Relaxed structures from a DFT study of interstitial H in amorphous In-Ga-Zn oxide (In:Ga:Zn = 1:1:2)

They can include metastable forms and reference structures, such as a clean host or a free molecule. Learned potentials proposed many of the starting structures, and made any amorphous part.

A periodic cell (Ga18HIn18O90Zn36, charge +1), relaxed in r2SCAN:
163
Lattice="12.7258 0 0 0 12.7258 0 0 0 12.7258" pbc="T T T"
Zn 6.252 10.162 0.018
O 7.223 11.783 0.037
In 3.502 2.16 0.144
Zn 10.807 7.279 0.119
O 4.377 4.028 0.244
In 6.639 6.038 0.223
Ga 0.693 8.847 0.248
O 12.476 1.055 0.383
O 9.903 2.455 0.413
O 9.99 12.227 0.372
Zn 0.756 5.57 0.565
O 7.626 7.845 0.561
O 12.369 10.337 0.743
O 2.353 8.41 0.797
O 12.588 7.334 0.962
Ga 8.304 3.12 1.053
In 0.984 12.137 1.074
O 7.016 1.79 1.165
O 12.272 4.294 1.338
O 2.239 1.175 1.442
Zn 3.569 9.704 1.522
Zn 8.498 11.604 1.539
O 2.554 5.504 1.558
O 9.527 9.765 1.625
Zn 10.773 0.896 1.659
Zn 0.417 2.505 1.763
O 5.581 9.74 1.859
O 5.566 5.914 2.029
Ga 8.809 8.113 2.013
Ga 4.188 4.645 2.108
O 10.24 6.895 2.087
Zn 10.684 4.942 2.362
Zn 2.376 7.236 2.406
O 2.399 10.984 2.398
O 8.903 4.075 2.524
In 11.196 10.659 2.587
O 4.425 2.794 2.659
Zn 3.13 0.064 2.849
O 4.988 12.665 2.759
Zn 6.013 1.54 2.868
Zn 12.037 7.473 2.861
In 5.706 7.81 2.947
O 11.656 1.96 2.998
O 0.002 12.09 2.959
O 9.996 12.287 3.081
Ga 5.78 11.084 3.176
O 7.521 11.566 3.246
O 3.71 8.286 3.26
O 7.717 7.894 3.443
O 1.448 2.853 3.51
O 11.993 9.146 3.753
O 1 6.854 3.875
O 3.422 4.827 4.01
Ga 3.235 2.935 4.053
Ga 8.06 3.753 4.102
Zn 0.245 1.004 4.206
O 7.224 2.101 4.228
In 1.018 4.778 4.154
O 11.564 4.814 4.167
In 1.143 10.742 4.202
Ga 8.907 11.717 4.423
Zn 10.951 2.903 4.489
O 2.076 0.037 4.552
O 5.297 10.335 4.745
O 7.039 5.013 4.883
O 5.565 7.381 5.11
In 7.684 6.961 5.335
In 3.97 8.813 5.341
O 9.272 3.138 5.42
Zn 4.367 5.855 5.363
O 1.931 9.283 5.449
O 9.406 10.239 5.4
O 3.327 2.308 5.749
Zn 10.979 5.807 5.687
Ga 1.325 7.515 5.683
O 12.368 10.947 5.677
O 12.046 1.869 5.837
O 9.748 7.246 5.782
In 11.22 9.166 5.81
Ga 8.053 1.738 5.94
O 8.839 0.073 5.955
Ga 2.977 0.51 6.081
O 1.257 4.561 6.194
O 2.962 7.035 6.423
O 12.361 7.352 6.392
Zn 6.4 4.026 6.516
Zn 5.701 11.101 6.456
O 4.682 12.694 6.551
Zn 10.68 1.043 6.865
O 4.759 4.848 6.945
O 6.624 2.16 7.006
Zn 12.704 3.318 7.021
In 2.946 3.797 7.289
O 11.074 4.565 7.336
O 4.451 9.675 7.27
Zn 0.231 11.633 7.335
O 7.529 7.488 7.403
In 9.156 10.996 7.372
O 1.921 12.668 7.453
O 7.904 4.739 7.601
Zn 9.399 7.696 7.729
O 7.096 10.463 7.651
Ga 5.397 1.061 7.846
Zn 6.13 8.745 7.824
O 9.234 1.976 7.86
O 10.401 9.356 7.938
O 11.114 12.208 7.864
Ga 9.456 3.827 7.994
Zn 12.004 6.249 8.101
O 1.269 2.869 8.435
Zn 3.449 6.679 8.364
In 2.883 10.218 8.437
O 4.032 2.109 8.481
O 0.868 10.283 8.615
In 6.835 5.978 8.842
O 5.291 7.338 8.937
O 6.335 0.176 9.124
O 0.805 6.088 9.089
Zn 8.087 1.034 9.173
O 3.212 4.888 9.179
O 10.502 6.965 9.192
In 2.276 1.067 9.252
O 8.854 11.883 9.333
O 2.968 8.374 9.632
Zn 6.975 11.11 9.583
Ga 10.669 12.246 9.64
O 3.363 11.838 9.746
Zn 4.266 3.417 9.944
O 9.336 4.101 9.854
Zn 11.031 8.909 9.873
In 1.319 4.289 10.104
O 0.584 0.297 10.214
O 6.016 4.308 10.158
Ga 9.666 5.832 10.427
Zn 1.373 7.389 10.362
O 10.703 1.094 10.541
O 7.946 6.573 10.563
O 11.318 10.82 10.571
In 0.71 10.906 10.583
In 4.77 8.404 10.744
O 6.715 9.521 10.735
H 5.695 4.928 10.844
O 2.779 2.531 10.917
Zn 7.777 3.499 10.856
O 7.695 1.554 11.147
O 0.347 8.821 11.145
O 12.562 3.271 11.201
Ga 12.383 1.462 11.284
Zn 8.167 8.37 11.384
Ga 3.738 11.705 11.537
O 1.685 5.8 11.617
O 10.062 8.662 11.651
O 5.006 6.647 11.821
Zn 9.406 0.927 11.945
O 10.593 5.623 11.954
O 4.412 10.069 12.072
O 2.003 11.416 12.147
O 4.695 0.499 12.184
Ga 6.542 0.711 12.428
Zn 11.155 3.843 12.406
Zn 3.427 5.69 12.376
Zn 10.55 10.454 12.417
O 7.707 4.362 12.581

A periodic cell (Ga18HIn18O90Zn36, charge +1), relaxed in HSE06:
163
Lattice="12.7258 0 0 0 12.7258 0 0 0 12.7258" pbc="T T T"
Zn 6.218 10.192 0.014
In 3.485 2.141 0.109
Zn 10.814 7.274 0.11
O 7.212 11.793 0.053
O 4.357 3.991 0.273
In 6.632 6.027 0.256
Ga 0.706 8.859 0.255
O 12.486 1.051 0.386
O 9.897 2.459 0.409
O 9.988 12.221 0.365
Zn 0.766 5.583 0.57
O 7.64 7.808 0.569
O 12.376 10.344 0.748
O 2.35 8.421 0.831
O 12.592 7.346 0.957
Ga 8.304 3.118 1.053
In 0.992 12.143 1.08
O 7.011 1.798 1.162
O 12.265 4.302 1.323
O 2.255 1.177 1.433
Zn 8.507 11.583 1.537
O 2.564 5.509 1.553
Zn 3.56 9.692 1.587
O 9.534 9.751 1.63
Zn 10.78 0.887 1.654
Zn 0.398 2.518 1.77
O 5.576 9.74 1.866
O 5.546 5.915 2.035
Ga 8.812 8.105 2.017
Ga 4.176 4.632 2.119
O 10.244 6.895 2.08
Zn 10.68 4.944 2.361
Zn 2.38 7.226 2.421
O 2.392 11 2.409
O 8.899 4.066 2.526
In 11.202 10.653 2.576
O 4.432 2.813 2.716
Zn 3.138 0.07 2.848
O 4.996 12.66 2.788
Zn 6.003 1.55 2.865
Zn 12.035 7.487 2.853
O 11.652 1.954 3.001
In 5.709 7.804 2.952
O 0.001 12.084 2.955
O 10.002 12.267 3.072
Ga 5.791 11.08 3.186
O 3.725 8.277 3.265
O 7.532 11.542 3.252
O 7.711 7.878 3.437
O 1.44 2.875 3.509
O 11.973 9.153 3.753
O 0.991 6.845 3.876
O 3.39 4.845 4.011
Ga 3.217 2.959 4.072
Ga 8.059 3.748 4.103
Zn 0.241 1.009 4.21
O 7.227 2.101 4.222
In 1.004 4.782 4.177
O 11.561 4.812 4.167
In 1.143 10.766 4.204
Ga 8.917 11.716 4.418
Zn 10.954 2.902 4.495
O 2.075 0.048 4.554
O 5.297 10.331 4.75
O 7.056 5.011 4.89
O 5.563 7.382 5.106
In 7.681 6.954 5.325
In 3.973 8.817 5.336
O 9.264 3.126 5.415
Zn 4.344 5.868 5.363
O 1.943 9.281 5.391
O 9.425 10.255 5.406
Zn 10.966 5.8 5.688
Ga 1.321 7.537 5.664
O 12.397 10.927 5.691
O 12.033 1.871 5.844
O 3.305 2.318 5.755
O 9.74 7.24 5.76
In 11.226 9.179 5.804
O 8.836 0.076 5.945
Ga 8.043 1.736 5.927
Ga 2.962 0.526 6.088
O 1.248 4.556 6.201
O 2.952 7.058 6.417
O 12.362 7.37 6.383
Zn 6.385 4.03 6.523
Zn 5.676 11.104 6.464
O 4.658 12.696 6.563
Zn 10.661 1.036 6.864
O 4.727 4.834 6.922
O 6.614 2.152 6.987
Zn 12.697 3.313 7.031
In 2.927 3.793 7.292
O 11.06 4.569 7.336
O 4.442 9.662 7.271
Zn 0.248 11.634 7.347
O 1.881 0.017 7.449
O 7.534 7.476 7.383
In 9.151 10.997 7.364
O 7.887 4.727 7.616
O 7.096 10.46 7.641
Zn 9.406 7.694 7.697
Ga 5.392 1.064 7.843
Zn 6.139 8.735 7.799
O 9.228 1.979 7.865
O 10.388 9.363 7.92
O 11.117 12.205 7.858
Ga 9.446 3.824 7.996
Zn 12.013 6.26 8.088
O 1.265 2.882 8.447
Zn 3.483 6.672 8.35
O 4.029 2.106 8.48
In 2.917 10.175 8.494
O 0.916 10.296 8.625
In 6.867 5.992 8.851
O 5.319 7.333 8.939
O 6.336 0.169 9.106
O 0.768 6.08 9.131
Zn 8.084 1.024 9.175
In 2.268 1.078 9.246
O 3.195 4.89 9.161
O 10.501 6.974 9.172
O 8.862 11.876 9.318
O 3.003 8.344 9.646
Zn 6.984 11.101 9.57
Ga 10.674 12.238 9.629
O 3.359 11.833 9.742
O 9.328 4.111 9.85
Zn 4.266 3.433 9.919
Zn 10.995 8.918 9.854
In 1.312 4.293 10.104
O 0.602 0.296 10.227
O 6.012 4.333 10.161
Ga 9.683 5.839 10.408
Zn 1.389 7.379 10.38
O 10.715 1.071 10.544
O 7.973 6.581 10.542
O 11.332 10.815 10.553
In 0.715 10.91 10.584
O 6.721 9.515 10.743
H 5.695 4.961 10.836
In 4.802 8.38 10.751
O 2.786 2.532 10.902
Zn 7.769 3.516 10.864
O 7.69 1.56 11.148
O 12.571 3.256 11.196
O 0.396 8.84 11.159
Ga 12.389 1.452 11.288
Zn 8.167 8.356 11.403
Ga 3.73 11.698 11.531
O 1.703 5.781 11.62
O 10.067 8.669 11.645
O 5.028 6.621 11.818
Zn 9.411 0.935 11.942
O 10.597 5.625 11.937
O 4.41 10.061 12.031
O 1.999 11.431 12.148
O 4.695 0.492 12.178
Ga 6.541 0.718 12.431
Zn 11.163 3.846 12.39
Zn 3.441 5.667 12.386
Zn 10.571 10.458 12.407
O 7.691 4.363 12.596

A periodic cell (Ga18HIn18O90Zn36, charge +1), relaxed in r2SCAN:
163
Lattice="12.7258 0 0 0 12.7258 0 0 0 12.7258" pbc="T T T"
In 3.365 2.039 0.032
Zn 6.296 10.091 0.013
Zn 10.806 7.299 0.111
O 7.238 11.726 0.05
Ga 0.673 8.86 0.224
O 12.485 1.049 0.405
O 9.906 2.466 0.443
O 10.001 12.24 0.373
Zn 0.69 5.549 0.52
O 7.644 7.832 0.507
O 2.377 8.394 0.74
O 12.373 10.335 0.767
O 12.594 7.361 0.979
Ga 8.261 3.093 1.056
O 4.427 3.361 1.141
In 1.007 12.111 1.122
O 7.098 1.659 1.233
O 12.264 4.307 1.394
O 2.223 1.123 1.468
O 2.535 5.687 1.495
Zn 3.619 9.719 1.505
Zn 8.509 11.611 1.55
Zn 10.777 0.907 1.66
O 9.497 9.767 1.662
Zn 0.423 2.483 1.763
O 5.572 5.944 1.811
O 5.656 9.578 1.827
Ga 8.779 8.092 1.983
Ga 4.1 4.877 2.069
O 10.223 6.883 2.059
H 4.482 2.462 2.364
Zn 10.609 4.932 2.352
O 2.423 10.947 2.411
O 5.072 12.362 2.365
O 8.873 4.024 2.539
Zn 2.259 7.337 2.52
In 11.187 10.635 2.611
Zn 3.29 0.088 2.855
Zn 11.971 7.462 2.864
In 5.731 7.702 2.888
Zn 6.307 1.019 2.972
O 11.686 1.936 3.029
O 0 12.05 2.992
Ga 5.831 10.91 3.126
O 9.989 12.283 3.067
O 3.73 8.27 3.232
O 4.432 1.976 3.263
O 7.485 11.691 3.305
O 1.484 2.936 3.446
O 7.73 7.845 3.441
O 11.984 9.119 3.767
O 3.644 4.731 3.904
O 0.951 6.811 3.901
Ga 8.029 3.68 4.11
In 0.837 4.739 4.148
Zn 0.235 0.94 4.228
Ga 3.192 2.934 4.179
O 11.447 4.809 4.183
In 1.183 10.729 4.211
O 7.326 1.97 4.262
Ga 8.931 11.741 4.444
O 2.113 0.029 4.536
Zn 10.913 2.859 4.493
O 5.292 10.332 4.739
O 7.012 4.966 4.864
O 5.574 7.353 5.062
Zn 4.433 5.807 5.348
In 7.685 6.914 5.345
In 3.987 8.783 5.32
O 9.274 3.157 5.447
O 1.936 9.228 5.433
O 9.42 10.246 5.394
Zn 10.909 5.777 5.741
Ga 1.32 7.46 5.724
O 12.385 10.927 5.676
O 12.073 1.878 5.846
O 9.737 7.259 5.803
In 11.219 9.144 5.818
O 3.103 2.336 5.879
O 8.907 0.074 5.991
Ga 8.102 1.735 6.012
Ga 2.956 0.505 6.096
O 1.238 4.611 6.166
O 2.99 6.997 6.39
O 12.35 7.343 6.419
Zn 5.685 11.135 6.443
O 4.691 0.027 6.523
Zn 6.447 4.042 6.572
Zn 10.71 1.066 6.895
O 4.764 4.815 6.93
O 6.643 2.175 7.026
Zn 12.713 3.343 7.043
O 4.444 9.699 7.242
In 2.917 3.86 7.346
Zn 0.21 11.614 7.342
O 11.077 4.557 7.367
O 7.494 7.456 7.407
In 9.167 11.006 7.374
O 1.956 12.586 7.484
O 7.969 4.818 7.574
O 7.098 10.482 7.619
Zn 9.348 7.696 7.756
Zn 6.147 8.756 7.786
Ga 5.384 1.111 7.854
O 9.237 1.982 7.881
O 10.387 9.352 7.95
O 11.134 12.227 7.886
Ga 9.449 3.839 8.038
Zn 11.942 6.255 8.137
Zn 3.457 6.747 8.352
In 2.855 10.307 8.361
O 4.034 2.152 8.52
O 1.253 2.916 8.479
O 0.839 10.275 8.625
In 6.758 5.9 8.909
O 5.29 7.371 8.909
O 6.325 0.182 9.097
O 0.779 6.099 9.067
In 2.307 1.122 9.238
Zn 8.063 1.054 9.202
O 3.205 4.969 9.164
O 10.442 6.967 9.228
O 8.86 11.905 9.329
O 2.948 8.445 9.571
Zn 6.975 11.139 9.553
Ga 10.661 12.283 9.655
O 3.339 11.844 9.76
Zn 4.393 3.585 9.938
O 9.332 4.083 9.894
Zn 11.034 8.952 9.868
O 6.118 4.274 10.065
In 1.367 4.363 10.162
O 0.666 0.367 10.267
Zn 1.326 7.469 10.253
Ga 9.618 5.814 10.46
O 10.736 1.129 10.557
O 7.897 6.582 10.642
In 4.789 8.526 10.627
O 11.344 10.87 10.577
In 0.737 10.96 10.574
O 6.744 9.554 10.685
Zn 7.669 3.458 10.819
O 2.839 2.705 10.901
O 0.341 8.867 11.132
O 7.691 1.501 11.184
Ga 12.405 1.5 11.315
O 12.628 3.313 11.296
Zn 8.199 8.421 11.372
Ga 3.747 11.688 11.541
O 1.634 5.951 11.625
O 10.09 8.706 11.653
O 4.894 6.933 11.919
Zn 9.413 0.952 11.954
O 10.589 5.632 11.97
O 4.696 0.494 12.111
O 4.435 10.078 12.092
O 2.012 11.396 12.172
Zn 11.129 3.846 12.427
Zn 10.57 10.495 12.415
Ga 6.534 0.657 12.473
O 7.655 4.308 12.579
In 6.624 6.054 12.642
Zn 3.152 6.683 12.572

A periodic cell (Ga18HIn18O90Zn36, charge +1), relaxed in HSE06:
163
Lattice="12.7258 0 0 0 12.7258 0 0 0 12.7258" pbc="T T T"
In 3.372 2.038 0.026
Zn 6.26 10.131 0.012
Zn 10.815 7.295 0.106
O 7.231 11.74 0.06
Ga 0.69 8.867 0.228
O 12.488 1.043 0.408
O 9.899 2.47 0.44
O 9.999 12.234 0.369
Zn 0.705 5.559 0.535
O 7.667 7.807 0.518
O 2.382 8.395 0.758
O 12.383 10.336 0.77
O 12.601 7.373 0.978
Ga 8.258 3.095 1.053
O 4.413 3.364 1.133
In 1.012 12.115 1.122
O 7.089 1.67 1.223
O 2.224 1.122 1.447
O 12.253 4.311 1.376
O 2.554 5.692 1.499
Zn 8.519 11.593 1.546
Zn 3.612 9.706 1.557
Zn 10.787 0.901 1.656
O 9.511 9.755 1.667
Zn 0.417 2.493 1.773
O 5.572 5.958 1.816
O 5.652 9.585 1.835
Ga 8.788 8.088 1.993
Ga 4.112 4.876 2.068
O 10.23 6.884 2.058
Zn 10.603 4.932 2.348
H 4.451 2.474 2.35
O 2.415 10.96 2.418
O 5.071 12.359 2.415
O 8.866 4.017 2.539
Zn 2.271 7.323 2.535
In 11.194 10.627 2.602
Zn 3.28 0.101 2.855
Zn 11.973 7.473 2.859
In 5.737 7.708 2.891
Zn 6.283 1.047 2.958
O 11.697 1.923 3.038
O 0.002 12.032 2.985
Ga 5.847 10.909 3.143
O 10.006 12.267 3.069
O 4.402 1.985 3.241
O 3.744 8.265 3.232
O 7.506 11.662 3.302
O 1.502 3.001 3.414
O 7.728 7.84 3.44
O 11.963 9.122 3.77
O 3.687 4.734 3.898
O 0.949 6.8 3.904
Ga 8.024 3.682 4.109
Zn 0.198 0.901 4.247
Ga 3.191 2.959 4.172
In 0.813 4.742 4.175
O 11.439 4.803 4.183
In 1.19 10.742 4.212
O 7.302 1.984 4.256
Ga 8.942 11.738 4.439
O 2.097 0.036 4.545
Zn 10.916 2.853 4.498
O 5.304 10.318 4.748
O 7.033 4.971 4.88
O 5.575 7.359 5.055
In 7.682 6.916 5.338
In 3.991 8.784 5.315
O 9.261 3.133 5.434
Zn 4.433 5.816 5.35
O 1.949 9.22 5.377
O 9.442 10.261 5.403
Zn 10.887 5.764 5.743
Ga 1.318 7.478 5.711
O 12.417 10.91 5.687
O 9.731 7.253 5.786
In 11.229 9.157 5.818
O 12.054 1.872 5.857
O 3.097 2.352 5.864
O 8.892 0.076 5.981
Ga 8.08 1.73 5.994
Ga 2.938 0.529 6.1
O 1.23 4.599 6.172
O 2.983 7.014 6.385
O 12.354 7.359 6.416
O 4.664 0.028 6.532
Zn 5.659 11.137 6.452
Zn 6.437 4.047 6.586
Zn 10.68 1.059 6.9
O 4.74 4.807 6.921
O 6.63 2.168 7.011
Zn 12.707 3.332 7.055
O 4.433 9.686 7.242
In 2.905 3.852 7.344
Zn 0.229 11.624 7.349
O 11.062 4.555 7.365
O 7.495 7.444 7.39
In 9.158 11.002 7.367
O 1.918 12.666 7.483
O 7.958 4.812 7.592
O 7.095 10.478 7.61
Zn 9.351 7.691 7.73
Zn 6.154 8.746 7.766
Ga 5.374 1.111 7.851
O 9.225 1.987 7.885
O 10.373 9.356 7.935
O 11.136 12.223 7.88
Ga 9.439 3.837 8.046
Zn 11.947 6.255 8.128
Zn 3.492 6.733 8.34
In 2.889 10.261 8.422
O 4.023 2.146 8.517
O 1.252 2.926 8.489
O 0.885 10.294 8.632
In 6.778 5.904 8.926
O 5.315 7.368 8.915
O 6.322 0.176 9.081
O 3.185 4.966 9.149
O 0.739 6.085 9.116
Zn 8.056 1.044 9.201
In 2.294 1.133 9.235
O 10.435 6.97 9.212
O 8.866 11.899 9.311
Zn 6.982 11.131 9.54
O 2.98 8.416 9.588
Ga 10.664 12.273 9.643
O 3.341 11.84 9.753
Zn 4.384 3.594 9.921
O 9.326 4.093 9.894
Zn 11.001 8.955 9.854
O 6.117 4.27 10.037
In 1.366 4.36 10.169
O 0.681 0.364 10.282
Zn 1.338 7.456 10.273
Ga 9.626 5.821 10.451
O 10.747 1.104 10.561
O 7.908 6.582 10.64
In 4.819 8.505 10.637
O 11.353 10.863 10.56
In 0.737 10.962 10.576
O 6.748 9.553 10.694
Zn 7.658 3.474 10.827
O 2.845 2.702 10.907
O 0.381 8.881 11.142
O 7.689 1.506 11.181
Ga 12.409 1.489 11.32
O 12.632 3.297 11.286
Zn 8.197 8.415 11.391
Ga 3.737 11.689 11.534
O 1.657 5.936 11.635
O 10.094 8.71 11.648
O 4.912 6.924 11.925
Zn 9.418 0.958 11.954
O 10.585 5.635 11.961
O 4.695 0.488 12.119
O 4.43 10.076 12.055
O 2.006 11.406 12.168
Zn 11.138 3.849 12.41
Zn 10.593 10.497 12.407
Ga 6.535 0.665 12.468
O 7.631 4.31 12.59
Zn 3.165 6.687 12.585
In 6.632 6.061 12.67

A periodic cell (Ga18HIn18O90Zn36, charge +1), relaxed in r2SCAN:
163
Lattice="12.7258 0 0 0 12.7258 0 0 0 12.7258" pbc="T T T"
In 6.559 5.966 0.032
In 3.433 2.149 0.099
Zn 10.809 7.289 0.12
Ga 0.665 8.909 0.247
O 4.396 3.963 0.326
O 12.45 1.055 0.383
O 9.897 2.446 0.424
O 9.913 12.25 0.36
Zn 0.777 5.599 0.583
O 7.589 7.752 0.59
O 2.308 8.471 0.831
O 12.295 10.351 0.776
O 12.591 7.353 0.947
Ga 8.443 3.28 1.142
In 0.948 12.144 1.096
H 6.264 2.615 1.21
O 12.288 4.309 1.324
Zn 8.398 11.658 1.44
O 2.216 1.196 1.457
Zn 3.574 9.733 1.524
O 2.561 5.498 1.604
O 9.457 9.815 1.61
Zn 10.776 0.913 1.655
O 7.009 2.189 1.667
Zn 0.445 2.529 1.768
O 5.596 9.834 1.849
O 5.605 5.873 1.98
Ga 8.79 8.129 1.986
O 10.254 6.949 2.105
Ga 4.21 4.65 2.17
Zn 10.784 5.033 2.402
Zn 2.397 7.268 2.39
O 2.424 11.036 2.403
In 11.147 10.679 2.607
O 9.078 4.077 2.656
O 4.461 2.824 2.786
Zn 12.075 7.532 2.845
Zn 3.131 0.109 2.865
In 5.739 7.775 2.853
O 11.711 1.97 2.981
O 0.005 12.096 2.985
O 4.984 0.038 3.068
O 10.025 12.353 3.08
O 3.763 8.32 3.209
Ga 5.798 11.135 3.198
O 7.513 11.747 3.176
Zn 5.975 1.624 3.347
O 7.709 8.033 3.441
O 1.472 2.884 3.547
O 11.985 9.179 3.759
O 1.036 6.918 3.885
Ga 3.234 2.964 4.136
O 3.433 4.863 4.066
Zn 0.314 1.036 4.201
Ga 8.173 3.799 4.209
In 1.093 4.84 4.175
O 11.643 4.867 4.199
In 1.14 10.769 4.213
Ga 8.902 11.781 4.382
Zn 11.047 2.939 4.464
O 2.11 0.039 4.602
O 7.178 5.162 4.786
O 5.397 10.338 4.768
O 6.936 2.434 4.862
O 5.563 7.382 5.073
In 7.704 7.088 5.313
In 4.019 8.833 5.292
O 9.371 10.272 5.336
O 9.368 3.046 5.388
Zn 4.364 5.888 5.443
O 1.984 9.333 5.458
Zn 11.024 5.897 5.682
Ga 1.347 7.574 5.693
O 12.342 10.946 5.678
O 12.158 1.921 5.813
O 3.418 2.278 5.802
O 9.77 7.325 5.805
In 11.177 9.178 5.811
O 8.861 0.093 5.937
Ga 3.003 0.497 6.152
O 1.356 4.566 6.204
Ga 8.155 1.772 6.26
Zn 6.428 3.991 6.261
O 2.973 7.064 6.44
O 12.387 7.399 6.409
Zn 5.705 11.073 6.495
Zn 10.857 1.04 6.832
O 4.639 12.608 6.811
O 4.855 4.749 6.923
Zn 0.015 3.397 7.008
In 3.009 3.753 7.335
O 11.108 4.651 7.316
O 4.457 9.629 7.27
In 9.143 11.048 7.311
Zn 0.217 11.633 7.324
O 7.489 7.354 7.425
O 1.829 0.02 7.457
O 7.844 4.532 7.522
O 6.917 1.58 7.672
O 7.107 10.403 7.674
O 9.463 2.038 7.809
Zn 9.325 7.709 7.777
Zn 6.115 8.649 7.831
O 10.318 9.381 7.939
O 11.093 12.202 7.873
Ga 9.513 3.898 7.986
Zn 11.999 6.32 8.135
Ga 5.343 0.826 8.232
O 1.261 2.893 8.438
Zn 3.36 6.708 8.406
In 2.821 10.132 8.369
O 4.034 2.036 8.629
O 0.802 10.222 8.552
In 6.673 5.754 8.826
O 5.249 7.288 8.952
Zn 8.198 1.174 9.129
O 3.208 4.891 9.145
O 0.798 6.109 9.117
O 10.466 6.988 9.217
In 2.188 1.1 9.274
O 8.77 11.983 9.266
O 2.917 8.363 9.63
Zn 7.088 10.912 9.602
Ga 10.609 12.262 9.642
O 5.937 12.515 9.71
O 9.339 4.115 9.834
O 3.064 11.743 9.752
Zn 10.978 8.923 9.883
Zn 4.334 3.513 10.025
O 6.054 4.231 10.114
In 1.316 4.293 10.111
O 0.493 0.316 10.218
Ga 9.608 5.838 10.441
Zn 1.339 7.393 10.422
In 0.675 10.918 10.506
O 10.595 1.094 10.569
O 7.87 6.519 10.56
O 11.258 10.831 10.562
In 4.736 8.394 10.727
Zn 7.682 3.546 10.802
O 6.713 9.429 10.803
O 2.728 2.63 10.921
O 7.635 1.565 11.04
O 0.306 8.846 11.147
O 12.512 3.269 11.172
Ga 12.284 1.467 11.295
Zn 8.147 8.277 11.439
Ga 6.283 0.329 11.482
Ga 3.576 11.628 11.508
O 1.699 5.786 11.633
O 10.031 8.664 11.669
Zn 9.263 0.947 11.974
O 10.54 5.633 11.973
O 4.863 6.823 12.017
O 4.374 10.069 12.042
O 4.519 0.443 12.104
O 1.875 11.331 12.176
Zn 11.158 3.872 12.402
Zn 3.436 5.633 12.41
Zn 10.508 10.466 12.431
O 7.736 4.333 12.592
O 7.133 11.858 12.579
Zn 6.218 10.18 12.719
